Relaxed structures from a DFT study of the Σ59 (553)[1-10] symmetric tilt grain boundary in rock-salt HfN

They can include metastable forms and reference structures, such as a clean host or a free molecule. Learned potentials proposed many of the starting structures, and made any amorphous part.

One form of the boundary (42 Hf and 42 N atoms), relaxed in r2SCAN:
84
Lattice="3.1999 0 0 1.5999 12.2894 0 0 0 25.7774" pbc="T T T"
N 0.8 3.729 0.239
Hf 4 11.164 0.301
N 2.4 6.411 0.871
Hf 0.8 1.608 0.951
N 4 9.134 1.339
Hf 2.4 4.208 1.747
N 2.4 11.778 1.711
Hf 4 7.137 2.273
N 2.4 2.228 2.585
Hf 2.4 9.824 2.809
Hf 2.4 0.133 3.095
N 0.8 4.962 3.126
N 2.4 7.749 3.697
N 4 10.5 4.243
Hf 0.8 2.419 4.487
Hf 2.4 5.512 4.591
Hf 4 8.5 5.267
N 2.4 3.543 5.47
Hf 2.4 11.601 5.546
N 0.8 6.125 5.876
N 0.8 1.522 6.567
N 4 11.244 7.119
Hf 0.8 3.862 7.15
Hf 2.4 6.762 7.267
N 4 8.45 7.451
Hf 2.4 0.97 7.827
Hf 2.4 10.004 8.099
N 0.8 5.734 8.522
N 2.4 3.075 8.769
N 0.8 0.381 9.403
Hf 4 7.758 9.542
Hf 2.4 5.066 9.856
N 4 9.897 9.991
Hf 0.8 2.426 10.302
Hf 4 11.887 10.78
N 2.4 7.077 10.92
N 0.8 4.451 11.297
Hf 2.4 9.244 11.616
N 2.4 1.704 11.711
Hf 4 6.481 12.298
N 2.4 11.366 12.312
Hf 2.4 3.778 12.725
N 4 8.561 13.128
Hf 0.8 1.126 13.19
N 2.4 5.878 13.76
Hf 4 10.681 13.84
N 0.8 3.156 14.228
N 2.4 0.512 14.6
Hf 2.4 8.082 14.636
Hf 0.8 5.152 15.162
N 2.4 10.062 15.473
Hf 2.4 2.465 15.698
N 4 7.328 16.015
Hf 2.4 12.157 15.984
N 2.4 4.54 16.586
N 0.8 1.79 17.132
Hf 4 9.87 17.376
Hf 2.4 6.778 17.48
Hf 0.8 3.789 18.155
Hf 2.4 0.689 18.434
N 2.4 8.747 18.359
N 4 6.164 18.765
N 4 10.767 19.456
N 0.8 1.046 20.008
Hf 4 8.428 20.039
Hf 2.4 5.528 20.156
N 0.8 3.839 20.34
Hf 2.4 11.32 20.716
Hf 2.4 2.285 20.988
N 4 6.555 21.41
N 2.4 9.215 21.658
N 4 11.908 22.292
Hf 0.8 4.531 22.43
Hf 2.4 7.223 22.744
N 0.8 2.392 22.879
Hf 4 9.864 23.191
Hf 0.8 0.402 23.669
N 2.4 5.212 23.809
N 4 7.839 24.186
Hf 2.4 3.046 24.505
N 2.4 10.586 24.6
N 2.4 0.924 25.201
Hf 0.8 5.808 25.187
Hf 2.4 8.512 25.614

One form of the boundary (44 Hf and 44 N atoms), relaxed in r2SCAN:
88
Lattice="3.1999 0 0 1.5999 12.2894 0 0 0 26.9362" pbc="T T T"
Hf 3.2 10.574 0.127
N 1.6 5.791 0.275
N 3.2 8.379 0.69
Hf 3.2 0.969 0.81
Hf 1.6 3.742 1.266
N 1.6 11.284 1.645
Hf 3.2 6.418 1.742
Hf 1.6 9.081 2.07
N 1.6 1.748 2.178
N 3.2 4.407 2.786
N 1.6 7.047 3.079
Hf 3.2 11.312 3.501
Hf 3.2 2.302 3.771
N 1.6 9.773 4.152
Hf 3.2 8.082 4.33
Hf 1.6 5.187 4.446
N 3.2 0.292 4.469
N 1.6 2.875 5.015
N 1.6 7.475 5.733
Hf 1.6 0.602 6.042
N 3.2 4.891 6.126
Hf 1.6 9.825 6.326
Hf 3.2 6.863 7.013
Hf 1.6 3.744 7.104
N 1.6 11.807 7.36
N 3.2 9.078 7.944
Hf 3.2 1.459 8.473
N 1.6 6.351 8.477
Hf 3.2 11.158 8.796
N 3.2 3.615 8.95
Hf 1.6 8.458 9.389
Hf 3.2 5.602 9.844
N 1.6 0.789 9.863
N 1.6 10.477 10.315
Hf 1.6 2.945 10.478
N 3.2 7.739 10.774
Hf 3.2 0.247 11.29
N 1.6 5.086 11.333
Hf 3.2 9.787 11.829
N 3.2 2.327 12.027
Hf 1.6 7.195 12.281
Hf 3.2 4.416 12.747
N 3.2 11.879 12.755
N 1.6 9.231 13.331
Hf 1.6 1.715 13.595
N 3.2 6.498 13.744
N 1.6 3.911 14.158
Hf 1.6 11.321 14.278
Hf 3.2 8.547 14.734
N 3.2 1.006 15.113
Hf 1.6 5.871 15.21
Hf 3.2 3.208 15.538
N 3.2 10.541 15.646
N 1.6 7.883 16.254
N 3.2 5.242 16.547
Hf 1.6 0.977 16.969
Hf 1.6 9.988 17.239
N 3.2 2.517 17.62
Hf 1.6 4.207 17.798
Hf 3.2 7.102 17.914
N 1.6 11.997 17.937
N 3.2 9.414 18.483
N 3.2 4.814 19.201
Hf 3.2 11.687 19.51
N 1.6 7.398 19.594
Hf 3.2 2.465 19.794
Hf 1.6 5.426 20.481
Hf 3.2 8.545 20.572
N 3.2 0.482 20.828
N 1.6 3.211 21.412
N 3.2 5.939 21.945
Hf 1.6 10.83 21.941
Hf 1.6 1.131 22.264
N 1.6 8.674 22.418
Hf 3.2 3.832 22.857
Hf 1.6 6.688 23.312
N 3.2 11.501 23.331
N 3.2 1.813 23.783
Hf 3.2 9.344 23.946
N 1.6 4.55 24.242
N 3.2 7.203 24.801
Hf 1.6 12.042 24.758
Hf 1.6 2.502 25.297
N 1.6 9.962 25.495
Hf 3.2 5.094 25.749
N 1.6 0.411 26.223
Hf 1.6 7.873 26.215
N 3.2 3.058 26.799

One form of the boundary (42 Hf and 42 N atoms), relaxed in r2SCAN:
84
Lattice="3.1999 0 0 1.5999 12.2894 0 0 0 26.0377" pbc="T T T"
Hf 3.2 10.384 0.171
N 1.6 5.626 0.258
Hf 3.2 0.858 0.648
N 3.2 8.352 1.034
Hf 1.6 3.577 1.146
N 1.6 11.007 1.638
Hf 3.2 6.279 1.751
N 1.6 1.502 2.093
N 3.2 4.228 2.641
Hf 1.6 8.871 2.688
N 1.6 6.8 3.095
Hf 3.2 11.69 3.068
Hf 3.2 2.201 3.564
N 3.2 9.63 4.038
Hf 1.6 4.905 4.123
N 3.2 0.123 4.364
N 1.6 2.827 4.837
N 3.2 5.124 5.665
Hf 1.6 10.075 5.7
Hf 1.6 0.751 5.787
Hf 3.2 7.094 6.507
Hf 1.6 4.071 6.95
N 1.6 11.981 7.024
N 3.2 9.271 7.293
N 1.6 6.455 7.939
Hf 3.2 1.671 8.129
Hf 3.2 11.267 8.343
N 3.2 3.805 8.615
Hf 1.6 8.598 8.806
Hf 3.2 5.836 9.409
N 1.6 0.958 9.457
N 1.6 10.625 9.826
Hf 1.6 3.147 10.16
N 3.2 7.922 10.296
Hf 3.2 0.418 10.85
N 1.6 5.24 10.953
Hf 3.2 9.958 11.274
N 3.2 2.498 11.695
Hf 1.6 7.309 11.801
N 3.2 12.067 12.259
Hf 3.2 4.576 12.471
N 1.6 9.38 12.739
Hf 1.6 1.906 13.19
N 3.2 6.663 13.277
Hf 1.6 11.431 13.667
N 1.6 3.937 14.052
Hf 3.2 8.713 14.165
N 3.2 1.282 14.656
Hf 1.6 6.01 14.77
N 3.2 10.788 15.111
Hf 3.2 3.418 15.707
N 1.6 8.061 15.66
Hf 1.6 0.599 16.086
N 3.2 5.489 16.114
Hf 1.6 10.089 16.583
N 1.6 2.659 17.057
Hf 3.2 7.385 17.142
N 1.6 12.166 17.383
N 3.2 9.463 17.856
Hf 3.2 2.215 18.718
N 1.6 7.165 18.684
Hf 3.2 11.538 18.806
Hf 1.6 5.195 19.525
N 3.2 0.308 20.043
Hf 3.2 8.218 19.969
N 1.6 3.018 20.312
N 3.2 5.834 20.957
Hf 1.6 10.618 21.148
Hf 1.6 1.023 21.362
N 1.6 8.484 21.634
Hf 3.2 3.692 21.825
Hf 1.6 6.453 22.428
N 3.2 11.332 22.476
N 3.2 1.665 22.845
Hf 3.2 9.142 23.179
N 1.6 4.368 23.315
Hf 1.6 11.871 23.868
N 3.2 7.049 23.972
Hf 1.6 2.332 24.293
N 1.6 9.792 24.714
Hf 3.2 4.981 24.82
N 1.6 0.222 25.278
Hf 1.6 7.714 25.49
N 3.2 2.91 25.758

One form of the boundary (42 Hf and 42 N atoms), relaxed in r2SCAN:
84
Lattice="3.1999 0 0 1.5999 12.2894 0 0 0 25.9793" pbc="T T T"
Hf 3.2 10.295 0.211
N 1.6 5.556 0.429
Hf 3.2 0.77 0.652
N 3.2 8.259 1.091
Hf 1.6 3.473 1.205
N 1.6 10.955 1.642
Hf 3.2 6.206 1.931
N 1.6 1.34 2.103
Hf 1.6 8.843 2.616
N 3.2 4.094 2.701
Hf 3.2 11.519 3.115
N 1.6 6.799 3.504
Hf 3.2 2.043 3.569
N 3.2 9.485 4.128
Hf 1.6 4.658 4.207
N 1.6 12.258 4.401
N 1.6 2.645 4.819
Hf 3.2 7.398 5.058
N 3.2 5.215 5.719
Hf 1.6 10.155 5.738
Hf 1.6 0.674 5.805
N 1.6 12.067 7.093
Hf 1.6 4.655 7.19
N 3.2 9.364 7.305
Hf 3.2 1.85 8.099
N 1.6 6.482 8.229
Hf 3.2 11.399 8.392
Hf 1.6 8.541 8.628
N 3.2 3.941 8.683
N 1.6 1.097 9.439
Hf 3.2 5.918 9.593
N 1.6 10.663 9.81
Hf 1.6 3.264 10.204
N 3.2 8.044 10.295
Hf 3.2 0.533 10.833
N 1.6 5.322 11.109
Hf 3.2 10.051 11.284
N 3.2 2.602 11.72
Hf 1.6 7.411 11.886
N 3.2 12.187 12.245
Hf 3.2 4.675 12.588
N 1.6 9.47 12.753
Hf 1.6 1.994 13.201
N 3.2 6.733 13.419
Hf 1.6 11.519 13.641
N 1.6 4.031 14.081
Hf 3.2 8.816 14.195
N 3.2 1.334 14.632
Hf 1.6 6.083 14.921
N 3.2 10.95 15.093
Hf 3.2 3.446 15.606
N 1.6 8.196 15.691
Hf 1.6 0.77 16.105
N 3.2 5.49 16.493
Hf 1.6 10.246 16.558
N 1.6 2.804 17.118
Hf 3.2 7.631 17.197
N 3.2 0.031 17.391
N 3.2 9.645 17.808
Hf 1.6 4.891 18.048
Hf 3.2 2.135 18.727
N 1.6 7.075 18.709
Hf 3.2 11.615 18.794
N 3.2 0.223 20.082
Hf 3.2 7.634 20.179
N 1.6 2.925 20.294
Hf 1.6 10.439 21.089
N 3.2 5.807 21.219
Hf 1.6 0.89 21.382
Hf 3.2 3.748 21.618
N 1.6 8.349 21.672
N 3.2 11.192 22.429
Hf 1.6 6.372 22.583
N 3.2 1.626 22.8
Hf 3.2 9.025 23.193
N 1.6 4.245 23.285
Hf 1.6 11.757 23.823
N 3.2 6.967 24.098
Hf 1.6 2.239 24.273
N 1.6 9.687 24.71
Hf 3.2 4.878 24.876
N 1.6 0.103 25.234
Hf 1.6 7.615 25.577
N 3.2 2.82 25.742

The cleaved cell (44 Hf and 44 N atoms, net moment 1 μB), relaxed in r2SCAN:
88
Lattice="3.1999 0 0 1.5999 12.2894 0 0 0 39.9362" pbc="T T F"
N 1.6 7.786 6.99
Hf 1.6 0.1 7.319
N 3.2 4.899 7.569
Hf 1.6 9.681 7.66
Hf 3.2 6.915 7.906
Hf 1.6 4.221 8.607
N 1.6 11.757 8.66
N 3.2 9.051 9.182
Hf 3.2 1.51 9.602
N 1.6 6.307 9.672
Hf 3.2 11.149 10.058
N 3.2 3.627 10.277
Hf 1.6 8.393 10.593
N 1.6 0.839 11.044
Hf 3.2 5.637 11.111
N 1.6 10.457 11.561
Hf 1.6 2.959 11.745
N 3.2 7.745 12.01
Hf 3.2 0.272 12.492
N 1.6 5.105 12.583
Hf 3.2 9.794 13.062
N 3.2 2.33 13.26
Hf 1.6 7.206 13.525
Hf 3.2 4.432 14.005
N 3.2 11.897 13.967
N 1.6 9.247 14.557
Hf 1.6 1.722 14.828
N 3.2 6.509 14.986
N 1.6 3.919 15.408
Hf 1.6 11.326 15.495
Hf 3.2 8.561 15.962
N 3.2 1.017 16.335
Hf 1.6 5.888 16.462
Hf 3.2 3.22 16.775
N 3.2 10.567 16.874
N 1.6 7.897 17.491
N 3.2 5.255 17.794
Hf 1.6 0.979 18.189
Hf 1.6 10 18.461
N 3.2 2.523 18.85
Hf 1.6 4.216 19.037
Hf 3.2 7.128 19.153
N 1.6 12.008 19.169
N 3.2 9.425 19.712
N 3.2 4.81 20.445
Hf 3.2 11.684 20.738
N 1.6 7.406 20.823
Hf 3.2 2.465 21.024
Hf 1.6 5.431 21.723
Hf 3.2 8.548 21.812
N 3.2 0.485 22.058
N 1.6 3.215 22.636
N 3.2 5.959 23.179
Hf 1.6 10.836 23.176
Hf 1.6 1.145 23.498
N 1.6 8.687 23.657
Hf 3.2 3.841 24.096
Hf 1.6 6.693 24.555
N 3.2 11.496 24.554
N 3.2 1.815 25.01
Hf 3.2 9.343 25.192
N 1.6 4.559 25.483
Hf 1.6 12.051 25.978
N 3.2 7.215 26.052
Hf 1.6 2.494 26.5
N 1.6 9.971 26.742
Hf 3.2 5.122 26.966
N 1.6 0.405 27.462
Hf 1.6 7.879 27.471
N 3.2 3.058 27.996
Hf 3.2 10.566 28.293
N 1.6 5.796 28.44
N 3.2 8.434 28.884
Hf 3.2 0.939 28.993
Hf 1.6 3.743 29.42
N 1.6 11.212 29.755
Hf 3.2 6.486 29.922
N 1.6 1.751 30.28
Hf 1.6 9.055 30.319
N 3.2 4.438 30.834
N 1.6 7.044 31.372
Hf 3.2 11.305 31.823
Hf 3.2 2.133 32.047
Hf 1.6 4.974 32.346
N 3.2 0.141 32.433
N 1.6 9.596 32.511
Hf 3.2 8.141 32.604
N 1.6 3.063 32.946

The cleaved cell (44 Hf and 44 N atoms), relaxed in r2SCAN:
88
Lattice="3.1999 0 0 1.5999 12.2894 0 0 0 39.9362" pbc="T T F"
N 1.6 11.346 6.557
N 1.6 7.802 7.38
Hf 3.2 12.211 7.411
N 3.2 4.915 7.971
Hf 1.6 9.742 7.981
Hf 3.2 6.95 8.288
Hf 1.6 4.251 9.005
N 1.6 11.795 9.157
N 3.2 9.04 9.589
Hf 3.2 1.521 9.983
N 1.6 6.311 10.074
Hf 3.2 11.132 10.433
N 3.2 3.637 10.668
Hf 1.6 8.383 10.975
N 1.6 0.836 11.396
Hf 3.2 5.647 11.51
N 1.6 10.463 11.93
Hf 1.6 2.958 12.138
N 3.2 7.746 12.398
Hf 3.2 0.284 12.864
N 1.6 5.097 12.975
Hf 3.2 9.795 13.446
N 3.2 2.337 13.655
Hf 1.6 7.201 13.916
Hf 3.2 4.432 14.396
N 3.2 11.89 14.354
N 1.6 9.245 14.945
Hf 1.6 1.719 15.217
N 3.2 6.509 15.378
N 1.6 3.914 15.799
Hf 1.6 11.326 15.883
Hf 3.2 8.557 16.35
N 3.2 1.012 16.723
Hf 1.6 5.886 16.848
Hf 3.2 3.217 17.167
N 3.2 10.565 17.257
N 1.6 7.896 17.877
N 3.2 5.254 18.181
Hf 1.6 0.979 18.58
Hf 1.6 9.995 18.85
N 3.2 2.522 19.243
Hf 1.6 4.212 19.426
Hf 3.2 7.119 19.541
N 1.6 12.004 19.558
N 3.2 9.424 20.098
N 3.2 4.82 20.829
Hf 3.2 11.681 21.124
N 1.6 7.406 21.217
Hf 3.2 2.466 21.416
Hf 1.6 5.428 22.109
Hf 3.2 8.548 22.196
N 3.2 0.483 22.451
N 1.6 3.218 23.029
N 3.2 5.956 23.57
Hf 1.6 10.831 23.562
Hf 1.6 1.148 23.888
N 1.6 8.687 24.045
Hf 3.2 3.841 24.486
Hf 1.6 6.696 24.944
N 3.2 11.501 24.943
N 3.2 1.82 25.395
Hf 3.2 9.346 25.585
N 1.6 4.56 25.876
N 3.2 7.203 26.432
Hf 1.6 12.061 26.355
Hf 1.6 2.497 26.896
N 1.6 9.963 27.127
Hf 3.2 5.11 27.372
N 1.6 0.411 27.85
Hf 1.6 7.858 27.848
N 3.2 3.07 28.405
Hf 3.2 10.582 28.658
N 1.6 5.799 28.852
N 3.2 8.421 29.248
Hf 3.2 1.004 29.38
Hf 1.6 3.764 29.817
N 1.6 11.281 30.156
Hf 3.2 6.497 30.35
Hf 1.6 9.096 30.653
N 1.6 1.696 30.752
N 3.2 4.413 31.276
N 1.6 7.144 31.795
Hf 3.2 11.398 31.84
Hf 3.2 2.304 32.389
N 1.6 9.903 32.741
Hf 1.6 5.072 32.804
Hf 3.2 8.315 32.942
N 1.6 3.115 33.379
